Relaxed structures: R-3c Al2O3(0001) on P212121 BaSiO3(001)

4 cells of Al2O3(0001) on 3 of BaSiO3(001), with [1-210] along [100]; the film is strained by +1.7% and −3.8% in the plane and +0.7% along its normal. The learned potential PET-MAD placed the film on the substrate, for up to three pairs of terminations. DFT then relaxed up to 6 Å on each side of the interface, with the rest of the substrate held and the rest of the film rigid, and the same atoms of each slab alone.

The interface (64 Al, 18 Ba, 150 O and 18 Si atoms), relaxed in r2SCAN+rVV10:
250
Lattice="4.5694 0 0 0 16.7295 0 0 0 48" pbc="T T F"
O 3.473 2.272 6.867
O 3.473 7.848 6.867
O 3.473 13.425 6.867
Ba 1.258 3.793 7.157
Ba 1.258 9.37 7.157
Ba 1.258 14.946 7.157
O 3.467 5.154 7.654
O 3.467 10.731 7.654
O 3.467 16.308 7.654
Si 3.771 1.128 7.923
Si 3.771 6.704 7.923
Si 3.771 12.281 7.923
O 0.84 1.173 8.304
O 0.84 6.749 8.304
O 0.84 12.326 8.304
O 3.126 1.515 9.433
O 3.126 7.092 9.433
O 3.126 12.668 9.433
Si 1.502 1.656 9.752
Si 1.502 7.233 9.752
Si 1.502 12.809 9.752
O 1.205 3.227 9.941
O 1.205 8.803 9.941
O 1.205 14.38 9.941
Ba 3.545 4.535 10.607
Ba 3.545 10.111 10.607
Ba 3.545 15.688 10.607
O 1.159 0.664 10.956
O 1.159 6.241 10.956
O 1.159 11.817 10.956
O 3.412 3.43 12.991
O 3.412 9.006 12.991
O 3.412 14.583 12.991
Ba 1.054 1.756 13.314
Ba 1.054 7.333 13.314
Ba 1.054 12.909 13.314
O 3.398 0.447 13.901
O 3.398 6.024 13.901
O 3.398 11.601 13.901
Si 3.098 4.471 14.165
Si 3.098 10.048 14.165
Si 3.098 15.624 14.165
O 1.476 4.358 14.533
O 1.476 9.934 14.533
O 1.476 15.511 14.533
O 3.761 4.007 15.623
O 3.761 9.584 15.623
O 3.761 15.16 15.623
Si 0.814 3.893 15.991
Si 0.814 9.47 15.991
Si 0.814 15.046 15.991
O 1.114 2.341 16.255
O 1.114 7.917 16.255
O 1.114 13.494 16.255
Ba 3.339 1.032 16.842
Ba 3.339 6.609 16.842
Ba 3.339 12.185 16.842
O 1.127 4.935 17.165
O 1.127 10.512 17.165
O 1.127 16.088 17.165
O 2.329 1.305 19.247
O 3.527 13.379 19.195
O 3.663 7.841 19.356
Ba 1.301 3.837 19.489
O 3.522 5.151 19.542
Ba 1.356 15.068 19.456
Ba 1.379 9.508 19.701
Si 3.893 6.539 20.256
O 3.677 10.901 20.309
Si 3.881 12.478 20.475
Si 3.04 0.843 20.593
O 3.698 16.11 20.6
O 0.914 6.363 20.733
O 0.877 12.883 20.886
O 4.184 1.974 20.968
O 1.852 0.683 21.811
O 3.216 6.667 21.775
O 3.181 13.021 21.891
Si 1.622 6.949 22.116
Si 0.735 1.836 22.198
O 1.412 3.267 22.27
O 1.329 8.492 22.261
Si 1.63 12.697 22.353
O 1.385 11.267 22.925
Ba 3.671 15.489 23.214
Ba 3.634 4.321 23.251
Ba 3.702 9.864 23.267
O 1.349 14.003 23.334
O 4.333 1.423 23.427
O 1.338 5.95 23.367
Al 1.425 5.818 25.132
Al 1.432 14.046 25.14
Al 3.848 1.529 25.152
O 2.167 1.518 25.63
O 2.231 4.343 25.643
O 2.202 15.545 25.607
O 4.533 0.044 25.696
O 4.461 3.07 25.652
O 4.367 5.677 25.661
O 2.182 7.228 25.718
O 4.487 8.491 25.716
O 2.125 9.872 25.731
O 4.4 11.369 25.722
O 2.247 12.671 25.724
O 4.374 14.082 25.67
Al 3.719 9.906 26.419
Al 1.456 2.937 26.528
Al 1.416 11.333 26.48
Al 3.725 7.074 26.554
Al 3.707 15.474 26.625
Al 1.442 0.175 26.788
Al 3.708 4.352 26.845
Al 1.412 8.485 26.765
Al 3.718 12.768 26.798
O 0.717 1.656 27.799
O 2.843 2.971 27.842
O 0.698 4.243 27.848
O 2.981 8.539 27.818
O 0.578 9.989 27.774
O 2.845 11.227 27.829
O 2.971 0.042 27.851
O 3.004 5.868 27.855
O 0.549 7.147 27.869
O 0.699 12.585 27.87
O 3.006 14.188 27.851
O 0.566 15.502 27.862
Al 3.696 1.538 28.688
Al 1.405 5.704 28.701
Al 1.407 14.107 28.702
Al 3.69 9.9 28.877
Al 1.422 2.975 29.16
Al 3.716 7.125 29.174
Al 1.419 11.389 29.154
Al 3.715 15.536 29.19
O 4.403 0.292 30.031
O 2.286 1.569 30.04
O 2.118 4.475 30.031
O 0.001 5.751 30.04
O 4.403 8.657 30.031
O 2.286 9.934 30.04
O 2.118 12.839 30.031
O 0.001 14.116 30.04
O 4.403 2.849 30.052
O 2.118 7.032 30.052
O 4.403 11.214 30.052
O 2.118 15.396 30.052
Al 1.423 0.158 30.894
Al 3.708 4.34 30.894
Al 1.423 8.522 30.894
Al 3.708 12.705 30.894
Al 3.69 1.591 31.363
Al 1.405 5.773 31.363
Al 3.69 9.956 31.363
Al 1.405 14.138 31.363
O 2.828 0.176 32.215
O 0.711 1.454 32.226
O 2.995 3.082 32.204
O 0.543 4.359 32.215
O 2.996 5.636 32.226
O 0.71 7.265 32.204
O 2.828 8.541 32.215
O 0.711 9.819 32.226
O 2.995 11.447 32.204
O 0.543 12.723 32.215
O 2.996 14.001 32.226
O 0.71 15.629 32.204
Al 1.405 2.945 33.068
Al 3.69 7.128 33.068
Al 1.405 11.31 33.068
Al 3.69 15.493 33.068
Al 1.423 0.195 33.536
Al 3.708 4.378 33.536
Al 1.423 8.56 33.536
Al 3.708 12.742 33.536
O 4.403 0.061 34.399
O 2.118 1.686 34.378
O 0.001 2.963 34.387
O 2.118 4.243 34.399
O 4.403 5.869 34.378
O 2.286 7.145 34.387
O 4.403 8.426 34.399
O 2.118 10.051 34.378
O 0.001 11.328 34.387
O 2.118 12.608 34.399
O 4.403 14.234 34.378
O 2.286 15.51 34.387
Al 3.708 1.552 35.241
Al 1.423 5.734 35.241
Al 3.708 9.917 35.241
Al 1.423 14.099 35.241
Al 1.405 2.985 35.71
Al 3.69 7.167 35.71
Al 1.405 11.35 35.71
Al 3.69 15.532 35.71
O 2.995 0.294 36.552
O 0.543 1.57 36.562
O 2.996 2.848 36.573
O 0.71 4.476 36.552
O 2.828 5.753 36.562
O 0.711 7.031 36.573
O 2.995 8.659 36.552
O 0.543 9.935 36.562
O 2.996 11.213 36.573
O 0.71 12.841 36.552
O 2.828 14.118 36.562
O 0.711 15.395 36.573
Al 1.403 0.16 37.418
Al 3.687 4.342 37.418
Al 1.403 8.524 37.418
Al 3.687 12.707 37.418
Al 3.707 1.604 37.869
Al 1.422 5.786 37.869
Al 3.707 9.969 37.869
Al 1.422 14.151 37.869
O 4.552 0.194 38.741
O 4.418 3.08 38.739
O 2.268 4.377 38.741
O 2.134 7.263 38.739
O 4.552 8.559 38.741
O 4.418 11.445 38.739
O 2.268 12.741 38.741
O 2.134 15.628 38.739
O 2.133 1.492 38.772
O 4.418 5.674 38.772
O 2.133 9.857 38.772
O 4.418 14.039 38.772
Al 1.403 2.974 39.758
Al 3.688 7.156 39.758
Al 1.403 11.338 39.758
Al 3.688 15.521 39.758
Al 1.397 0.208 40.013
Al 3.682 4.391 40.013
Al 1.397 8.573 40.013
Al 3.682 12.755 40.013
O 2.926 0.083 40.924
O 0.747 1.629 40.913
O 2.859 3.059 40.905
O 0.641 4.265 40.924
O 3.032 5.812 40.913
O 0.574 7.242 40.905
O 2.926 8.447 40.924
O 0.747 9.994 40.913
O 2.859 11.424 40.905
O 0.641 12.63 40.924
O 3.032 14.176 40.913
O 0.574 15.606 40.905
Al 3.65 1.591 41.127
Al 1.365 5.773 41.127
Al 3.65 9.955 41.127
Al 1.365 14.138 41.127

The strained slab of R-3c Al2O3(0001) alone (64 Al and 96 O atoms), relaxed in r2SCAN+rVV10:
160
Lattice="4.5694 0 0 0 16.7295 0 0 0 28.8" pbc="T T F"
Al 3.75 1.552 6.602
Al 1.466 5.734 6.602
Al 3.751 9.917 6.602
Al 1.466 14.099 6.602
O 4.54 0.081 6.793
O 2.083 1.514 6.788
O 4.474 3.062 6.772
O 2.255 4.263 6.792
O 4.368 5.696 6.788
O 2.19 7.244 6.772
O 4.54 8.445 6.792
O 2.083 9.879 6.788
O 4.475 11.426 6.772
O 2.255 12.628 6.793
O 4.368 14.061 6.788
O 2.19 15.608 6.773
Al 1.431 2.935 7.683
Al 3.716 7.117 7.683
Al 1.432 11.299 7.683
Al 3.716 15.482 7.683
Al 1.425 0.169 7.938
Al 3.709 4.351 7.938
Al 1.425 8.534 7.938
Al 3.709 12.716 7.938
O 0.693 1.651 8.927
O 2.977 5.834 8.926
O 0.693 10.016 8.927
O 2.977 14.198 8.926
O 2.978 0.062 8.959
O 2.843 2.949 8.959
O 0.694 4.245 8.96
O 0.558 7.132 8.959
O 2.979 8.427 8.96
O 2.843 11.315 8.96
O 0.694 12.609 8.959
O 0.558 15.497 8.96
Al 3.69 1.538 9.833
Al 1.405 5.721 9.833
Al 3.69 9.903 9.833
Al 1.405 14.085 9.833
Al 1.423 2.984 10.281
Al 3.708 7.166 10.281
Al 1.423 11.349 10.281
Al 3.708 15.531 10.281
O 4.401 0.294 11.129
O 2.284 1.571 11.138
O 2.116 4.476 11.129
O 4.568 5.753 11.138
O 4.401 8.659 11.129
O 2.284 9.935 11.138
O 2.116 12.841 11.129
O 4.568 14.118 11.138
O 4.401 2.851 11.15
O 2.116 7.034 11.15
O 4.401 11.216 11.15
O 2.116 15.398 11.15
Al 1.421 0.16 11.992
Al 3.706 4.342 11.992
Al 1.421 8.524 11.992
Al 3.706 12.707 11.992
Al 3.688 1.593 12.461
Al 1.403 5.775 12.461
Al 3.688 9.957 12.461
Al 1.403 14.14 12.461
O 2.826 0.178 13.313
O 0.709 1.456 13.324
O 2.993 3.084 13.303
O 0.541 4.361 13.313
O 2.994 5.638 13.324
O 0.708 7.266 13.303
O 2.826 8.543 13.313
O 0.709 9.821 13.324
O 2.993 11.449 13.303
O 0.541 12.725 13.313
O 2.994 14.003 13.324
O 0.708 15.631 13.303
Al 1.403 2.947 14.166
Al 3.688 7.13 14.166
Al 1.403 11.312 14.166
Al 3.688 15.494 14.166
Al 1.421 0.197 14.635
Al 3.705 4.379 14.635
Al 1.421 8.562 14.635
Al 3.705 12.744 14.635
O 4.401 0.063 15.498
O 2.116 1.688 15.476
O 4.568 2.965 15.485
O 2.116 4.245 15.498
O 4.401 5.871 15.476
O 2.284 7.147 15.485
O 4.401 8.428 15.498
O 2.116 10.053 15.476
O 4.568 11.329 15.485
O 2.116 12.61 15.498
O 4.401 14.235 15.476
O 2.284 15.512 15.485
Al 3.706 1.554 16.339
Al 1.421 5.736 16.339
Al 3.706 9.918 16.339
Al 1.421 14.101 16.339
Al 1.403 2.987 16.808
Al 3.688 7.169 16.808
Al 1.403 11.351 16.808
Al 3.688 15.534 16.808
O 2.993 0.296 17.65
O 0.541 1.572 17.661
O 2.994 2.85 17.672
O 0.708 4.478 17.65
O 2.826 5.755 17.661
O 0.709 7.032 17.672
O 2.993 8.661 17.65
O 0.541 9.937 17.661
O 2.994 11.215 17.672
O 0.708 12.843 17.65
O 2.826 14.119 17.661
O 0.709 15.397 17.672
Al 1.401 0.162 18.517
Al 3.685 4.344 18.517
Al 1.401 8.526 18.517
Al 3.685 12.709 18.517
Al 3.704 1.606 18.967
Al 1.42 5.788 18.967
Al 3.704 9.971 18.967
Al 1.42 14.153 18.967
O 4.55 0.196 19.839
O 4.416 3.082 19.838
O 2.265 4.378 19.839
O 2.131 7.265 19.838
O 4.55 8.561 19.839
O 4.416 11.447 19.838
O 2.265 12.743 19.839
O 2.131 15.629 19.838
O 2.131 1.494 19.871
O 4.416 5.676 19.871
O 2.131 9.858 19.871
O 4.416 14.041 19.871
Al 1.401 2.975 20.857
Al 3.686 7.158 20.857
Al 1.401 11.34 20.857
Al 3.686 15.523 20.857
Al 1.395 0.21 21.111
Al 3.68 4.392 21.111
Al 1.395 8.575 21.111
Al 3.68 12.757 21.111
O 2.924 0.084 22.023
O 0.745 1.631 22.012
O 2.857 3.061 22.003
O 0.639 4.267 22.023
O 3.03 5.813 22.012
O 0.572 7.243 22.003
O 2.924 8.449 22.023
O 0.745 9.996 22.012
O 2.857 11.426 22.003
O 0.639 12.632 22.023
O 3.03 14.178 22.012
O 0.572 15.608 22.003
Al 3.647 1.592 22.226
Al 1.363 5.775 22.226
Al 3.647 9.957 22.226
Al 1.363 14.139 22.226
